Relaxed structures: Fm-3m Ag(110) on P63/mcm Hf5Al3N(10-10)

4 cells of Ag(110) on 1 of Hf5Al3N(10-10), with [1-10] along [0001]; the film is strained by −1.6% and −2.5% in the plane and +2.3% along its normal. The learned potential PET-MAD placed the film on the substrate, for up to three pairs of terminations. DFT then relaxed up to 6 Å on each side of the interface, with the rest of the substrate held and the rest of the film rigid, and the same atoms of each slab alone.

The interface (Ag32Al12Hf20N4), relaxed in r2SCAN+rVV10:
68
Lattice="5.6287 0 0 0 8.0311 0 0 0 38.4" pbc="T T F"
Al 1.414 2.462 6.872
Al 4.224 5.57 6.874
Hf 0.001 0 7.452
Hf 2.816 0 7.451
Hf 4.223 3.095 8.257
Hf 1.41 4.934 8.258
Al 4.221 0.77 9.783
Hf 1.41 2.196 9.765
N 0.001 4.013 9.798
N 2.816 4.015 9.796
Hf 4.225 5.831 9.766
Al 1.408 7.258 9.782
Hf 4.224 3.109 11.37
Hf 1.409 4.923 11.369
Hf 0 0 12.101
Hf 2.814 0 12.101
Al 1.407 2.395 12.59
Al 4.221 5.636 12.59
Al 4.221 1.621 13.93
Al 1.407 6.41 13.93
Hf 0 4.016 14.419
Hf 2.814 4.016 14.419
Hf 4.221 7.112 15.149
Hf 1.408 0.92 15.15
N 5.592 0.022 16.707
Hf 4.199 1.824 16.739
Hf 1.382 6.207 16.737
N 2.777 8.008 16.705
Al 1.429 3.269 16.775
Al 4.234 4.764 16.773
Hf 1.344 0.892 18.227
Hf 4.156 7.138 18.228
Hf 0 3.82 19.133
Hf 2.82 4.231 19.149
Al 3.848 1.665 19.523
Al 1.042 6.356 19.523
Ag 5.606 0.331 20.717
Ag 2.786 7.661 20.763
Ag 1.753 2.401 21.284
Ag 4.593 5.682 21.372
Ag 4.518 2.958 21.754
Ag 1.71 5.104 21.842
Ag 4.209 0.286 23.024
Ag 1.4 0.18 23.051
Ag 2.861 2.486 24.095
Ag 0.061 6.041 24.108
Ag 0.088 2.384 24.218
Ag 2.913 6.109 24.176
Ag 4.327 0.241 25.738
Ag 1.488 4.271 25.731
Ag 4.301 4.253 25.731
Ag 1.517 0.245 25.752
Ag 0.095 2.254 27.179
Ag 2.909 2.254 27.179
Ag 0.095 6.269 27.179
Ag 2.909 6.269 27.179
Ag 1.505 0.245 28.641
Ag 4.319 0.245 28.641
Ag 1.505 4.261 28.641
Ag 4.319 4.261 28.641
Ag 0.095 2.254 30.156
Ag 2.909 2.254 30.156
Ag 0.095 6.269 30.156
Ag 2.909 6.269 30.156
Ag 1.5 0.245 31.535
Ag 4.314 0.245 31.535
Ag 1.5 4.261 31.535
Ag 4.314 4.261 31.535

The strained slab of Fm-3m Ag(110) alone (Ag32), relaxed in r2SCAN+rVV10:
32
Lattice="5.6287 0 0 0 8.0311 0 0 0 24" pbc="T T F"
Ag 0.056 2.26 6.901
Ag 2.871 2.259 6.901
Ag 0.057 6.265 6.902
Ag 2.871 6.265 6.902
Ag 1.465 0.246 8.277
Ag 4.28 0.246 8.278
Ag 1.466 4.261 8.289
Ag 4.28 4.262 8.289
Ag 0.06 2.25 9.802
Ag 2.874 2.25 9.802
Ag 0.059 6.272 9.802
Ag 2.874 6.271 9.802
Ag 1.465 0.245 11.262
Ag 4.279 0.244 11.262
Ag 1.466 4.26 11.261
Ag 4.28 4.26 11.261
Ag 0.056 2.251 12.742
Ag 2.871 2.251 12.742
Ag 0.056 6.266 12.742
Ag 2.871 6.266 12.742
Ag 1.466 0.243 14.204
Ag 4.281 0.243 14.204
Ag 1.466 4.258 14.204
Ag 4.281 4.258 14.204
Ag 0.056 2.251 15.72
Ag 2.87 2.251 15.72
Ag 0.056 6.267 15.72
Ag 2.87 6.267 15.72
Ag 1.461 0.243 17.099
Ag 4.276 0.243 17.099
Ag 1.461 4.258 17.099
Ag 4.276 4.258 17.099
